Crystal record: NaGaVO4 (I-4)

This crystal was derived from NaBTiO4 (I-4; itself a constructed crystal) by replacing Ti by V, then replacing B by Ga.

Our DFT code relaxed the cell in r2SCAN, with our DFT code's soft PAW datasets, plane waves to 500 eV, Gaussian smearing of 0.1 eV. A copy was also relaxed with the hybrid HSE06 (our DFT code) and PBEsol (our DFT code).

Computing times, on virtual CPUs of a shared AMD EPYC server
Method | k-points | One run
r2SCAN (our DFT code) | 10×10×10 | 3.5 min on 1 CPU
PBEsol (our DFT code) | 10×10×10 | 1.8 min on 1 CPU
OFR2 (VASP) | 10×10×10 | not given
r2SCAN+D3(BJ) (our DFT code) | 10×10×10 | 2.1 min on 1 CPU
HSE06 (our DFT code) | 8×8×8 | 2.9 min on 8 CPUs
HSE06 (VASP) | 6×6×6 | not given
One run is the wall time to compute the 7-atom cell from scratch, at fixed geometry with those k-points, plus any analysis of its bands, orbitals and charges, which differs between methods.

Bulk NaGaVO4 was computed with parallel spins. At its relaxed geometry under PBEsol, the lower of two antiparallel starts ends within 15 meV per magnetic atom, so the true order is left open.

data_NaGaVO4
_symmetry_space_group_name_H-M 'I-4'
_symmetry_Int_Tables_number 82
_cell_length_a 5.027
_cell_length_b 5.027
_cell_length_c 8.3
_cell_angle_alpha 90
_cell_angle_beta 90
_cell_angle_gamma 90
loop_
_atom_site_label
_atom_site_fract_x
_atom_site_fract_y
_atom_site_fract_z
Ga1 0.5 0 0.25
O1 0.3424 0.2548 0.1236
Na1 0 0 0
V1 0 0 0.5

Band gap (eV): r2SCAN gives 0.42, HSE06 gives 2.56, PBEsol gives 0.00
Formation energy (eV/atom): r2SCAN gives −2.219, HSE06 gives −2.183, PBEsol gives −2.024
Spin moment per atom (μB): r2SCAN gives 0.14, HSE06 gives 0.14, PBEsol gives 0.14
Volume per atom (Å³): r2SCAN gives 14.98, HSE06 gives 15.21, PBEsol gives 15.07
Bulk modulus (GPa): PBEsol gives 42

In r2SCAN the valence edge is mainly V d and O p; the conduction edge is mainly V d. PBEsol+DMFT in the program w2dynamics has no result, as its self-consistent loop didn't settle.

At 0 K, r2SCAN finds no imaginary vibration at the zone centre.